Relaxed surfaces of MgNiTi3ZrO10 (P2/m)

Miller indices refer to the conventional cell with roughly a = 10.1 Å, b = 3.8 Å, c = 9.8 Å, beta = 89.0°. A slab's termination, or an adsorbate's site, needn't be the most stable one. Unless it was free, the lattice is the bulk crystal's, which may come from another functional.

A (011) slab with OH added as an adsorbate (1 H, 6 Mg, 6 Ni, 61 O, 18 Ti and 6 Zr atoms, net moment 0.7 μB), relaxed in r2SCAN with the first 48 atoms held:
98
Lattice="10.0769 0 0 -0.2107 10.5499 0 0 0 24.4289" pbc="T T F"
O 5.445 3.93 6.262
O 5.566 9.538 6.331
O 2.462 3.003 6.437
O 9.332 9.359 6.446
O 9.56 4.072 6.456
O 2.18 8.587 6.477
Mg 7.659 3.075 6.81
O 6.059 7.061 6.814
Zr 4.163 8.07 6.81
Ni 7.457 8.415 6.833
O 9.014 1.666 6.987
Ti 4.226 2.675 7.035
Ti 0.754 2.691 7.118
O 8.841 6.974 7.09
Ti 0.528 8.02 7.139
O 6.234 1.783 7.207
O 3.96 0.896 7.505
O 3.764 6.24 7.545
O 1.109 0.961 7.728
Zr 5.627 5.326 7.69
O 1.035 6.269 7.676
Ti 9.451 0.102 7.772
Ti 5.768 0.182 7.76
Ti 9.413 5.387 7.767
O 7.58 4.581 8.141
O 7.408 9.871 8.208
Mg 2.307 10.247 8.167
Ni 2.439 5.046 8.275
O 4.143 3.695 8.55
O 4.066 9.075 8.483
O 0.855 3.718 8.623
O 0.581 9.015 8.641
O 9.493 0.348 9.841
O 5.678 0.457 9.794
O 5.592 5.489 9.79
O 9.467 5.583 9.805
Mg 7.573 4.468 10.177
Ni 7.486 9.795 10.199
O 2.504 4.844 10.257
O 2.253 10.182 10.253
Zr 4.186 9.342 10.534
O 8.967 3.117 10.637
Ti 0.664 4.027 10.595
Ti 4.306 4 10.584
O 6.091 8.511 10.642
Ti 0.515 9.321 10.627
O 6.16 3.159 10.712
O 8.83 8.396 10.698
O 3.916 2.368 11.21
O 3.76 7.547 11.248
O 1.06 7.653 11.176
Ti 9.419 1.504 11.344
O 1.111 2.407 11.286
Ti 9.34 6.75 11.308
Ti 5.769 1.531 11.354
Zr 5.7 6.734 11.46
O 7.572 0.657 11.656
O 7.619 5.894 11.682
Ni 2.396 6.303 11.672
Mg 2.504 1.057 11.755
O 4.482 0.041 12.121
O 4.366 5.087 12.101
O 0.611 5.176 12.058
O 0.403 10.476 12.109
O 9.363 7.041 13.236
O 9.207 1.785 13.287
O 5.944 1.819 13.36
O 5.738 6.921 13.486
O 2.426 6.186 13.615
Ni 7.625 0.438 13.651
O 2.483 0.926 13.773
Mg 7.537 5.869 13.837
Ti 0.603 5.379 14.138
Ti 0.681 0.121 14.176
Zr 4.466 0.164 14.217
O 8.959 4.547 14.165
Ti 4.382 5.371 14.152
O 8.838 9.776 14.202
O 6.092 9.825 14.429
O 6.134 4.633 14.532
O 3.883 3.708 14.582
Ti 9.333 8.036 14.75
Ti 9.306 2.806 14.803
Ti 5.814 2.833 14.886
O 1.069 3.826 14.916
O 3.74 8.963 14.937
O 1.029 9.09 14.86
Ni 2.396 7.606 15.003
Mg 2.468 2.448 15.088
O 7.725 7.392 15.298
O 0.567 6.68 15.445
Zr 5.657 8.048 15.364
O 0.492 1.431 15.467
O 7.612 2.495 15.464
O 4.589 1.594 15.644
O 4.126 6.511 15.552
O 5.786 8.453 17.25
H 6.038 8.364 18.165

A (011) slab (6 Mg, 6 Ni, 60 O, 18 Ti and 6 Zr atoms), relaxed in r2SCAN with the first 48 atoms held:
96
Lattice="10.0769 0 0 -0.2107 10.5499 0 0 0 24.4289" pbc="T T F"
O 5.445 3.93 6.262
O 5.566 9.538 6.331
O 2.462 3.003 6.437
O 9.332 9.359 6.446
O 9.56 4.072 6.456
O 2.18 8.587 6.477
Mg 7.659 3.075 6.81
O 6.059 7.061 6.814
Zr 4.163 8.07 6.81
Ni 7.457 8.415 6.833
O 9.014 1.666 6.987
Ti 4.226 2.675 7.035
Ti 0.754 2.691 7.118
O 8.841 6.974 7.09
Ti 0.528 8.02 7.139
O 6.234 1.783 7.207
O 3.96 0.896 7.505
O 3.764 6.24 7.545
O 1.109 0.961 7.728
Zr 5.627 5.326 7.69
O 1.035 6.269 7.676
Ti 9.451 0.102 7.772
Ti 5.768 0.182 7.76
Ti 9.413 5.387 7.767
O 7.58 4.581 8.141
O 7.408 9.871 8.208
Mg 2.307 10.247 8.167
Ni 2.439 5.046 8.275
O 4.143 3.695 8.55
O 4.066 9.075 8.483
O 0.855 3.718 8.623
O 0.581 9.015 8.641
O 9.493 0.348 9.841
O 5.678 0.457 9.794
O 5.592 5.489 9.79
O 9.467 5.583 9.805
Mg 7.573 4.468 10.177
Ni 7.486 9.795 10.199
O 2.504 4.844 10.257
O 2.253 10.182 10.253
Zr 4.186 9.342 10.534
O 8.967 3.117 10.637
Ti 0.664 4.027 10.595
Ti 4.306 4 10.584
O 6.091 8.511 10.642
Ti 0.515 9.321 10.627
O 6.16 3.159 10.712
O 8.83 8.396 10.698
O 3.918 2.369 11.218
O 1.036 7.682 11.232
Ti 5.772 1.528 11.345
Ti 9.414 1.502 11.334
O 1.11 2.409 11.293
Ti 9.352 6.757 11.302
O 3.776 7.567 11.287
Zr 5.681 6.736 11.395
O 7.572 0.684 11.672
O 7.614 5.895 11.676
Ni 2.381 6.283 11.731
Mg 2.505 1.059 11.752
O 4.485 0.039 12.14
O 4.398 5.072 12.135
O 0.587 5.18 12.088
O 0.4 10.494 12.124
O 9.221 1.807 13.305
O 9.286 7.06 13.288
O 5.934 1.832 13.381
O 5.8 7.002 13.445
Ni 7.638 0.48 13.654
O 2.457 6.207 13.722
O 2.498 0.945 13.789
Mg 7.56 5.828 13.76
Ti 0.665 0.14 14.162
Zr 4.451 0.2 14.239
O 8.968 4.563 14.199
Ti 4.31 5.345 14.17
Ti 0.627 5.425 14.158
O 8.832 9.806 14.252
O 6.118 4.631 14.421
O 6.102 9.837 14.384
O 3.847 3.742 14.723
Ti 9.322 2.835 14.811
Ti 9.338 8.058 14.789
O 1.024 9.103 14.842
Ti 5.85 2.852 14.894
O 1.063 3.862 14.945
Mg 2.418 2.451 15.12
Ni 2.409 7.664 15.097
Zr 5.705 8.007 15.119
O 3.808 9.015 15.117
O 0.517 1.453 15.472
O 7.615 2.524 15.492
O 0.533 6.717 15.485
O 7.686 7.491 15.453
O 4.303 6.539 15.599
O 4.633 1.595 15.667

A (011) slab (6 Mg, 6 Ni, 60 O, 18 Ti and 6 Zr atoms), relaxed in HSE06+D4 with the first 48 atoms held:
96
Lattice="10.0769 0 0 -0.2107 10.5499 0 0 0 24.4289" pbc="T T F"
O 5.445 3.93 6.262
O 5.566 9.538 6.331
O 2.462 3.003 6.437
O 9.332 9.359 6.446
O 9.56 4.072 6.456
O 2.18 8.587 6.477
Mg 7.659 3.075 6.81
O 6.059 7.061 6.814
Zr 4.163 8.07 6.81
Ni 7.457 8.415 6.833
O 9.014 1.666 6.987
Ti 4.226 2.675 7.035
Ti 0.754 2.691 7.118
O 8.841 6.974 7.09
Ti 0.528 8.02 7.139
O 6.234 1.783 7.207
O 3.96 0.896 7.505
O 3.764 6.24 7.545
O 1.109 0.961 7.728
Zr 5.627 5.326 7.69
O 1.035 6.269 7.676
Ti 9.451 0.102 7.772
Ti 5.768 0.182 7.76
Ti 9.413 5.387 7.767
O 7.58 4.581 8.141
O 7.408 9.871 8.208
Mg 2.307 10.247 8.167
Ni 2.439 5.046 8.275
O 4.143 3.695 8.55
O 4.066 9.075 8.483
O 0.855 3.718 8.623
O 0.581 9.015 8.641
O 9.493 0.348 9.841
O 5.678 0.457 9.794
O 5.592 5.489 9.79
O 9.467 5.583 9.805
Mg 7.573 4.468 10.177
Ni 7.486 9.795 10.199
O 2.504 4.844 10.257
O 2.253 10.182 10.253
Zr 4.186 9.342 10.534
O 8.967 3.117 10.637
Ti 0.664 4.027 10.595
Ti 4.306 4 10.584
O 6.091 8.511 10.642
Ti 0.515 9.321 10.627
O 6.16 3.159 10.712
O 8.83 8.396 10.698
O 3.922 2.379 11.197
O 1.021 7.697 11.219
Ti 5.772 1.536 11.321
Ti 9.407 1.512 11.309
O 1.104 2.42 11.272
Ti 9.343 6.767 11.28
O 3.791 7.577 11.282
Zr 5.682 6.741 11.371
O 7.576 0.723 11.64
O 7.614 5.908 11.635
Mg 2.506 1.076 11.718
Ni 2.383 6.296 11.709
O 4.489 0.046 12.11
O 4.416 5.07 12.114
O 0.576 5.186 12.064
O 0.402 10.498 12.099
O 9.27 7.059 13.245
O 5.914 1.829 13.332
O 9.239 1.812 13.258
O 5.827 6.988 13.403
Ni 7.642 0.469 13.61
Mg 7.555 5.798 13.7
O 2.458 6.172 13.705
O 2.505 0.935 13.751
Ti 0.667 0.133 14.114
O 8.97 4.558 14.149
Ti 4.318 5.324 14.134
Ti 0.618 5.42 14.106
Zr 4.458 0.199 14.196
O 8.848 9.805 14.202
O 6.093 9.829 14.32
O 6.115 4.607 14.363
Ti 9.326 2.836 14.747
O 3.853 3.733 14.686
Ti 9.332 8.057 14.733
Ti 5.86 2.84 14.836
O 1.015 9.101 14.778
O 1.048 3.86 14.876
Mg 2.4 2.466 15.034
Ni 2.406 7.666 15.03
O 3.823 9.001 15.038
Zr 5.712 8.005 15.052
O 0.516 1.456 15.4
O 7.626 2.516 15.408
O 0.511 6.717 15.412
O 7.694 7.526 15.406
O 4.346 6.526 15.536
O 4.68 1.583 15.612

A (011) slab with OH added as an adsorbate (1 H, 6 Mg, 6 Ni, 61 O, 18 Ti and 6 Zr atoms, net moment 1 μB), relaxed in HSE06+D4 with the first 48 atoms held:
98
Lattice="10.0769 0 0 -0.2107 10.5499 0 0 0 24.4289" pbc="T T F"
O 5.445 3.93 6.262
O 5.566 9.538 6.331
O 2.462 3.003 6.437
O 9.332 9.359 6.446
O 9.56 4.072 6.456
O 2.18 8.587 6.477
Mg 7.659 3.075 6.81
O 6.059 7.061 6.814
Zr 4.163 8.07 6.81
Ni 7.457 8.415 6.833
O 9.014 1.666 6.987
Ti 4.226 2.675 7.035
Ti 0.754 2.691 7.118
O 8.841 6.974 7.09
Ti 0.528 8.02 7.139
O 6.234 1.783 7.207
O 3.96 0.896 7.505
O 3.764 6.24 7.545
O 1.109 0.961 7.728
Zr 5.627 5.326 7.69
O 1.035 6.269 7.676
Ti 9.451 0.102 7.772
Ti 5.768 0.182 7.76
Ti 9.413 5.387 7.767
O 7.58 4.581 8.141
O 7.408 9.871 8.208
Mg 2.307 10.247 8.167
Ni 2.439 5.046 8.275
O 4.143 3.695 8.55
O 4.066 9.075 8.483
O 0.855 3.718 8.623
O 0.581 9.015 8.641
O 9.493 0.348 9.841
O 5.678 0.457 9.794
O 5.592 5.489 9.79
O 9.467 5.583 9.805
Mg 7.573 4.468 10.177
Ni 7.486 9.795 10.199
O 2.504 4.844 10.257
O 2.253 10.182 10.253
Zr 4.186 9.342 10.534
O 8.967 3.117 10.637
Ti 0.664 4.027 10.595
Ti 4.306 4 10.584
O 6.091 8.511 10.642
Ti 0.515 9.321 10.627
O 6.16 3.159 10.712
O 8.83 8.396 10.698
O 1.066 7.645 11.15
O 3.916 2.385 11.194
O 3.751 7.534 11.215
Ti 5.777 1.537 11.33
Ti 9.403 1.511 11.318
O 1.105 2.421 11.265
Ti 9.331 6.763 11.281
Zr 5.717 6.738 11.427
O 7.572 0.719 11.635
O 7.62 5.914 11.648
Ni 2.407 6.311 11.633
Mg 2.503 1.075 11.723
O 0.62 5.197 12.019
O 4.483 0.044 12.092
O 4.367 5.106 12.065
O 0.406 10.47 12.08
O 9.245 1.79 13.245
O 9.372 7.051 13.18
O 5.91 1.831 13.317
O 5.735 6.918 13.435
O 2.425 6.153 13.511
Ni 7.627 0.442 13.62
O 2.482 0.929 13.737
Mg 7.536 5.865 13.8
Ti 0.672 0.136 14.14
O 8.966 4.554 14.093
Ti 0.591 5.386 14.079
Ti 4.394 5.368 14.105
O 8.847 9.779 14.146
Zr 4.468 0.179 14.183
O 6.079 9.829 14.363
O 3.896 3.71 14.535
O 6.13 4.633 14.467
Ti 9.309 2.82 14.739
Ti 9.33 8.048 14.685
Ti 5.811 2.841 14.826
O 1.057 3.838 14.845
O 1 9.118 14.828
O 3.76 8.984 14.891
Mg 2.455 2.479 15.003
Ni 2.383 7.647 14.976
O 7.731 7.411 15.21
Zr 5.648 8.059 15.283
O 0.482 1.448 15.408
O 7.622 2.514 15.375
O 0.551 6.681 15.363
O 4.137 6.509 15.468
O 4.628 1.604 15.595
O 5.794 8.428 17.164
H 6.04 8.313 18.076
